Relaxed surfaces of V2O5 (Pmmn)

Miller indices refer to the conventional cell with roughly a = 11.6 Å, b = 3.5 Å, c = 4.3 Å. A slab's termination, or an adsorbate's site, needn't be the most stable one. Unless it was free, the lattice is the bulk crystal's, which may come from another functional.

A (001) slab (30 O and 12 V atoms), relaxed in r2SCAN+rVV10:
42
Lattice="3.5353 0 0 0 11.5635 0 0 0 27.1025" pbc="T T F"
O 0.884 6.945 7.244
O 0.884 10.4 7.244
V 0.884 6.948 8.803
V 0.884 10.397 8.803
O 0.884 8.673 9.24
O 0.884 0.846 9.289
O 2.651 2.891 9.251
O 0.884 4.935 9.289
O 2.651 6.523 9.27
O 2.651 10.823 9.27
V 2.651 1.192 9.796
V 2.651 4.59 9.796
O 2.651 1.245 11.37
O 2.651 4.536 11.37
O 0.884 6.946 11.482
O 0.884 10.399 11.482
V 0.884 6.953 13.057
V 0.884 10.392 13.057
O 2.651 6.574 13.523
O 0.884 8.673 13.481
O 2.651 10.771 13.523
O 0.884 0.793 13.58
O 2.651 2.891 13.622
O 0.884 4.989 13.58
V 2.651 1.172 14.045
V 2.651 4.61 14.045
O 2.651 1.165 15.621
O 2.651 4.617 15.621
O 0.884 7.027 15.732
O 0.884 10.318 15.732
V 0.884 6.974 17.307
V 0.884 10.371 17.307
O 0.884 0.741 17.832
O 0.884 5.041 17.832
O 2.651 6.628 17.813
O 2.651 10.717 17.813
O 2.651 2.891 17.863
O 0.884 8.673 17.852
V 2.651 1.166 18.299
V 2.651 4.615 18.299
O 2.651 1.163 19.859
O 2.651 4.618 19.859

A (001) slab (50 O and 20 V atoms), relaxed in r2SCAN+rVV10 with the first 22 atoms held:
70
Lattice="3.5353 0 0 0 11.5635 0 0 0 35.5471" pbc="T T F"
V 2.651 1.177 14.024
V 2.651 4.604 14.024
O 2.651 1.194 15.6
O 2.651 4.588 15.6
O 0.884 6.975 15.725
O 0.884 10.37 15.725
V 0.884 6.959 17.301
V 0.884 10.386 17.301
O 0.884 8.673 17.746
O 0.884 0.794 17.79
O 2.651 2.891 17.801
O 0.884 4.988 17.79
O 2.651 6.576 17.757
O 2.651 10.77 17.757
V 2.651 1.177 18.246
V 2.651 4.604 18.246
O 2.651 1.194 19.823
O 2.651 4.588 19.823
O 0.884 6.975 19.947
O 0.884 10.37 19.947
V 0.884 6.959 21.524
V 0.884 10.386 21.524
O 0.884 6.956 7.244
O 0.884 10.389 7.244
V 0.884 6.951 8.804
V 0.884 10.395 8.804
O 2.651 2.891 9.248
O 0.884 8.673 9.249
O 0.884 0.846 9.282
O 0.884 4.936 9.282
O 2.651 6.524 9.268
O 2.651 10.822 9.268
V 2.651 1.191 9.789
V 2.651 4.591 9.789
O 2.651 1.239 11.364
O 2.651 4.543 11.364
O 0.884 6.956 11.487
O 0.884 10.389 11.487
V 0.884 6.955 13.063
V 0.884 10.39 13.063
O 2.651 6.572 13.523
O 0.884 8.673 13.497
O 2.651 10.773 13.523
O 0.884 0.796 13.563
O 2.651 2.891 13.582
O 0.884 4.985 13.563
O 0.884 0.791 22.024
O 0.884 4.991 22.024
O 2.651 6.578 21.984
O 0.884 8.673 21.965
O 2.651 10.767 21.984
O 2.651 2.891 22.05
V 2.651 1.174 22.484
V 2.651 4.608 22.484
O 2.651 1.174 24.06
O 2.651 4.607 24.06
O 0.884 7.021 24.183
O 0.884 10.324 24.183
V 0.884 6.973 25.758
V 0.884 10.373 25.758
O 0.884 0.742 26.28
O 2.651 2.891 26.299
O 0.884 5.04 26.28
O 2.651 6.627 26.265
O 0.884 8.673 26.299
O 2.651 10.718 26.265
V 2.651 1.169 26.744
V 2.651 4.613 26.744
O 2.651 1.174 28.303
O 2.651 4.607 28.303
